Relaxed structures: amorphous Co85Ta8Nb7

A learned potential made each cell by melting and quenching, and DFT then relaxed it at 0 K.

A cell of the glass, with its volume free (85 Co, 7 Nb and 8 Ta atoms), relaxed in r2SCAN:
100
Lattice="10.5962 0 0 0 10.5962 0 0 0 10.5962" pbc="T T T"
Co 10.357 3.302 0.142
Co 2.072 4.161 0.102
Co 2.304 0.169 0.151
Co 0.018 1.048 0.365
Co 1.435 7.744 0.353
Co 3.906 6.696 0.741
Co 6.518 0.522 0.816
Co 5.939 5.494 0.941
Co 6.15 2.947 0.955
Co 8.331 4.802 0.951
Co 0.128 9.512 1.073
Co 8.118 8.904 1.345
Co 1.899 2.229 1.404
Ta 5.601 8.396 1.527
Co 3.171 9.068 1.485
Co 4.233 0.88 1.731
Co 8.589 0.647 1.805
Ta 9.805 7.052 1.898
Nb 2.051 5.915 2.027
Nb 4.029 3.749 2.109
Co 10.469 4.399 2.078
Co 8.401 2.928 2.314
Co 7.262 6.625 2.394
Co 10.521 1.749 2.578
Ta 1.918 0.048 2.93
Co 6.712 4.363 2.922
Co 1.231 8.168 2.932
Co 4.91 5.976 3.035
Co 9.794 9.733 3.182
Ta 6.09 1.819 3.424
Co 1.543 3.316 3.402
Co 3.597 7.832 3.372
Co 7.1 10.061 3.403
Co 4.583 10.056 3.567
Co 3.522 1.911 3.895
Co 8.819 5.507 3.924
Co 8.102 8.04 3.893
Co 0.613 5.633 4.033
Co 8.824 1.228 4.129
Co 9.812 3.42 4.191
Co 5.849 7.918 4.161
Co 2.894 4.848 4.409
Co 10.204 7.659 4.623
Co 5.057 3.946 4.655
Co 0.843 1.537 4.818
Co 6.732 5.768 4.933
Co 0.789 9.632 5.023
Co 7.464 3.393 5.063
Co 4.371 6.303 5.3
Nb 2.074 7.508 5.393
Co 9.031 9.733 5.432
Co 2.753 0.218 5.533
Co 5.039 0.379 5.727
Co 0.893 3.918 5.715
Co 4.265 8.795 5.651
Co 7.297 1.041 5.783
Co 3.143 2.957 5.922
Co 6.769 9.348 5.874
Co 8.481 7.022 6.028
Co 9.658 2.213 6.236
Co 9.083 4.628 6.358
Co 0.214 6.142 6.38
Co 5.406 2.417 6.592
Co 6.007 7.263 6.649
Co 2.517 5.306 6.804
Co 0.415 0.198 7
Co 10.345 8.516 7.114
Co 1.417 2.135 7.177
Co 2.289 9.249 7.226
Nb 5.104 4.78 7.291
Co 8.72 0.196 7.44
Co 3.707 7.203 7.454
Nb 7.676 2.853 7.721
Co 7.438 5.688 7.799
Co 5.047 9.251 7.821
Ta 3.543 0.857 8.029
Ta 7.814 8.414 8.032
Co 6.461 0.419 8.186
Nb 0.702 4.321 8.304
Co 9.581 6.439 8.311
Co 3.221 3.422 8.373
Co 1.26 7.239 8.357
Co 9.917 1.889 8.69
Co 5.565 2.377 9.126
Co 0.771 9.912 9.148
Co 8.98 4.416 9.239
Co 2.843 5.839 9.26
Ta 5.542 6.835 9.309
Co 1.556 1.984 9.472
Nb 3.274 8.632 9.551
Co 6.73 4.414 9.655
Co 9.907 8.129 9.85
Co 6.468 9.067 9.915
Ta 8.677 10.401 9.928
Co 4.447 4.402 10.125
Co 4.671 10.57 10.098
Co 8.121 2.31 10.374
Co 0.131 5.768 10.449
Co 7.924 6.88 10.42
Co 3.722 2.19 10.482

A cell of the glass, with its volume free (85 Co, 7 Nb and 8 Ta atoms), relaxed in r2SCAN:
100
Lattice="10.5957 0 0 0 10.5957 0 0 0 10.5957" pbc="T T T"
Nb 5.941 6.115 0.086
Co 10.006 8.191 0.053
Co 8.27 4.417 0.295
Co 3.384 3.382 0.386
Co 4.632 10.296 0.423
Co 3.275 5.681 0.718
Co 8.54 9.927 0.661
Co 10.049 2.885 0.761
Co 6.171 3.464 0.841
Co 3.66 8.052 1.016
Co 6.531 8.706 1.039
Ta 1.055 9.624 1.079
Co 1.308 4.351 1.217
Ta 8.395 6.884 1.251
Co 6.684 0.852 1.619
Co 1.518 1.815 1.6
Nb 4.33 1.866 2.042
Ta 0.707 6.801 1.977
Co 9.653 0.775 2.098
Co 8.246 2.814 2.079
Co 3.002 10.498 2.169
Co 9.737 4.782 2.254
Co 7.217 5.04 2.43
Co 5.251 6.757 2.364
Co 4.737 4.534 2.453
Co 9.526 8.794 2.625
Nb 5.069 9.382 2.852
Co 2.623 3.828 2.975
Co 3.014 6.316 2.963
Co 2.491 8.493 3.213
Co 7.655 9.989 3.178
Co 6.324 2.964 3.278
Co 7.036 7.643 3.468
Co 1.037 10.487 3.489
Nb 0.07 2.748 3.611
Co 2.576 1.6 3.899
Co 8.109 1.548 3.992
Nb 9.092 6.263 4.136
Co 5.903 0.818 4.191
Co 1.051 5.491 4.178
Co 0.408 8.189 4.208
Co 8.357 3.861 4.34
Co 9.69 0.023 4.533
Co 6.131 5.272 4.466
Co 4.54 7.495 4.623
Co 3.579 5.205 4.876
Ta 4.535 2.875 4.965
Ta 3.33 10.096 5.046
Co 8.597 8.596 5.073
Co 1.955 3.441 5.243
Co 6.139 9.239 5.214
Co 2.321 7.518 5.467
Co 0.942 1.194 5.698
Co 10.352 4.202 5.842
Co 6.95 2.639 5.931
Co 6.494 7.086 5.89
Co 7.804 0.118 6.018
Co 10.484 6.852 6.168
Co 9.335 1.935 6.287
Co 5.333 0.492 6.421
Nb 0.206 9.376 6.491
Co 3.04 1.638 6.577
Co 1.737 5.477 6.556
Co 5.61 4.695 6.678
Nb 8.153 5.128 6.689
Co 4.049 6.368 6.885
Co 3.399 4.041 7.137
Co 4.391 8.608 7.123
Co 8.355 7.823 7.202
Co 2.53 10.108 7.431
Co 1.177 3.219 7.458
Co 5.106 2.487 7.589
Co 6.583 9.338 7.656
Co 1.917 7.577 7.791
Co 7.123 1.324 8.022
Co 0.831 1.061 8.136
Co 10.55 5.312 8.064
Co 6.178 6.621 8.151
Co 10.159 7.552 8.511
Co 4.58 0.143 8.595
Ta 9.515 2.996 8.642
Ta 9.003 10.305 8.579
Co 3.141 2.355 8.82
Ta 6.86 3.805 8.856
Co 2.086 4.941 9.123
Co 8.404 5.972 9.128
Co 0.857 9.468 9.084
Co 4.505 4.497 9.195
Co 3.808 6.794 9.181
Co 7.738 8.196 9.529
Co 5.347 8.514 9.537
Co 3.067 9.029 9.524
Co 1.214 2.85 9.934
Co 6.671 10.482 9.898
Co 5.242 1.897 10.029
Co 1.575 7.138 10.134
Co 2.526 0.682 10.282
Co 10.453 0.816 10.344
Co 8.01 1.807 10.411
Co 10.393 5.44 10.396

A cell of the glass, with its volume free (85 Co, 7 Nb and 8 Ta atoms), relaxed in r2SCAN:
100
Lattice="10.614 0 0 0 10.614 0 0 0 10.614" pbc="T T T"
Co 0.473 8.677 0.22
Co 6.884 4.126 0.342
Nb 0.336 6.247 0.334
Co 2.979 7.038 0.297
Co 8.553 8.691 0.314
Co 9.927 0.032 0.466
Co 1.149 1.37 0.57
Co 6.474 1.694 0.727
Co 8.802 2.202 0.66
Co 8.445 6.114 0.867
Ta 6.105 9.536 0.922
Co 2.848 3.061 1.017
Co 0.504 3.585 1.135
Co 4.298 4.97 1.172
Co 5.19 7.166 1.201
Ta 3.877 0.86 1.287
Co 3.602 8.885 1.825
Co 2.052 5.25 1.901
Co 9.002 4.137 1.964
Co 8.263 0.117 2.057
Co 5.184 3.065 2.054
Co 6.39 5.277 2.222
Co 7.283 7.688 2.224
Co 1.612 7.579 2.29
Nb 1.26 10.101 2.408
Ta 9.681 8.239 2.562
Co 9.996 1.785 2.665
Co 10.455 5.753 2.666
Co 6.043 0.666 2.806
Co 1.773 1.925 2.785
Co 7.381 2.778 2.768
Co 3.869 6.618 2.957
Co 5.341 8.932 3.338
Ta 3.444 4.13 3.621
Co 8.221 5.844 3.568
Co 3.663 0.157 3.677
Co 0.717 3.841 3.671
Co 7.52 9.423 3.904
Co 5.984 6.749 4.035
Co 1.888 6.141 4.145
Co 4.876 2.135 4.201
Co 8.165 1.207 4.252
Co 6.047 4.272 4.307
Co 9.786 10.154 4.451
Co 0.71 8.335 4.623
Nb 3.163 8.495 4.608
Co 1.453 0.078 4.829
Co 2.552 2.134 4.844
Ta 8.962 3.781 4.814
Co 10.329 6.197 4.904
Co 0.144 1.98 5.082
Co 8.459 7.648 5.07
Nb 6.006 0.258 5.368
Co 6.077 8.163 5.806
Nb 4.295 5.847 5.895
Co 6.508 2.765 6.038
Co 3.636 0.332 6.123
Co 4.148 3.229 6.108
Nb 1.561 4.303 6.087
Co 7.019 5.602 6.153
Co 8.617 1.647 6.429
Co 1.673 6.864 6.416
Co 8.129 9.735 6.382
Co 10.374 0.247 6.749
Co 1.69 9.451 6.734
Co 10.157 8.337 6.755
Co 1.979 1.677 7.139
Nb 9.575 5.705 7.094
Co 3.703 8.21 7.065
Co 10.473 2.979 7.354
Co 8.11 3.681 7.416
Co 7.861 7.604 7.416
Co 5.429 9.675 7.475
Co 4.85 1.753 7.753
Co 5.609 4.275 7.783
Co 7.123 0.72 7.861
Co 5.65 6.98 7.89
Co 3.246 3.788 8.206
Co 3.237 6.188 8.283
Co 3.324 10.221 8.36
Co 0.94 5.278 8.495
Ta 1.386 7.893 8.685
Co 9.278 9.571 8.654
Co 7.394 5.453 8.825
Co 9.287 1.6 8.868
Ta 0.885 0.245 8.95
Co 6.952 9.067 9
Co 6.974 2.632 9.162
Co 9.384 7.161 9.206
Co 1.155 2.977 9.38
Co 3.07 1.613 9.531
Co 5.311 0.425 9.621
Co 4.475 8.372 9.586
Ta 9.408 4.116 9.685
Co 4.997 5.63 9.749
Co 7.784 0.315 10.1
Co 4.79 3.125 10.068
Co 2.514 4.821 10.173
Co 6.82 7.163 10.212
Co 2.6 9.727 10.531

A cell of the glass, with its volume free (85 Co, 7 Nb and 8 Ta atoms), relaxed in r2SCAN:
100
Lattice="10.5962 0 0 0 10.5962 0 0 0 10.5962" pbc="T T T"
Co 4.753 4.512 0.152
Co 0.184 9.135 0.174
Co 10.236 0.739 0.301
Co 2.569 5.878 0.441
Co 6.087 6.393 0.415
Co 8.555 5.936 0.485
Ta 7.768 1.808 0.679
Co 5.046 2.117 0.734
Co 6.871 4.091 0.787
Co 4.273 7.974 0.832
Ta 5.735 10.166 0.827
Ta 2.638 10.323 0.903
Co 0.02 2.852 0.966
Co 7.357 8.175 0.958
Ta 2.735 3.481 1.409
Co 0.297 5.279 1.666
Co 8.96 4.058 1.944
Co 8.373 10.164 1.943
Co 4.364 5.736 2.042
Ta 1.359 7.762 2.033
Co 1.401 1.475 2.423
Co 0.083 9.97 2.382
Co 5.188 3.549 2.625
Co 9.417 1.551 2.747
Co 6.869 5.439 2.672
Co 5.812 7.475 2.657
Nb 9.094 7.478 2.665
Co 6.153 1.06 2.766
Co 3.831 1.292 2.817
Co 2.282 5.499 3.013
Co 4.483 9.662 2.952
Co 3.521 7.661 3.149
Co 7.411 2.989 3.172
Co 6.872 9.278 3.403
Co 2.155 10.023 3.39
Nb 0.445 3.511 3.654
Co 3.039 3.27 3.926
Co 8.812 5.144 4
Co 0.392 6.317 4.071
Co 9.269 9.538 4.263
Co 7.777 0.714 4.402
Co 0.215 0.717 4.512
Nb 4.484 5.459 4.619
Co 7.077 6.862 4.696
Co 0.753 8.678 4.748
Co 6.643 4.438 4.911
Co 5.388 10.53 4.915
Co 2.541 1.236 5.046
Nb 5.334 2.4 5.013
Co 5.107 8.095 4.983
Co 2.526 7.133 5.066
Ta 8.721 2.802 5.294
Co 1.872 4.845 5.311
Co 3.238 9.453 5.301
Co 9.269 7.181 5.356
Co 7.486 9.192 5.658
Co 10.188 4.874 5.908
Co 0.57 2.411 6.174
Co 3.234 3.32 6.298
Co 9.328 0.58 6.486
Co 7.97 5.304 6.494
Co 6.816 0.863 6.642
Co 0.817 6.761 6.613
Co 1.198 10.405 6.635
Co 9.859 8.849 6.748
Co 5.542 6.772 6.926
Co 3.24 5.696 7.016
Co 5.496 9.292 7.017
Co 3.806 0.205 7.147
Co 5.289 4.493 7.15
Co 7.113 3.108 7.175
Co 7.749 7.477 7.212
Ta 3.06 8.196 7.477
Co 4.87 2.158 7.59
Co 1.158 4.23 7.558
Co 2.244 1.797 7.74
Co 9.34 3.572 7.744
Co 7.85 9.809 7.893
Co 9.805 5.819 8.319
Co 0.658 8.245 8.458
Co 8.308 1.533 8.721
Co 0.115 2.01 8.73
Co 10.006 10.328 8.681
Co 1.789 6.158 8.791
Nb 7.075 5.363 8.916
Co 6.057 0.462 8.96
Nb 3.318 3.844 9.005
Co 1.776 10.375 8.969
Co 4.283 6.377 9.186
Ta 6.093 8.196 9.205
Co 6.16 2.922 9.351
Nb 8.904 7.909 9.438
Co 4.098 9.523 9.368
Co 3.878 1.227 9.571
Co 0.815 4.304 9.925
Co 9.002 3.789 10.037
Co 2.322 8.115 10.118
Co 8.091 10.125 10.248
Co 1.802 1.897 10.328
Co 0.254 6.695 10.479
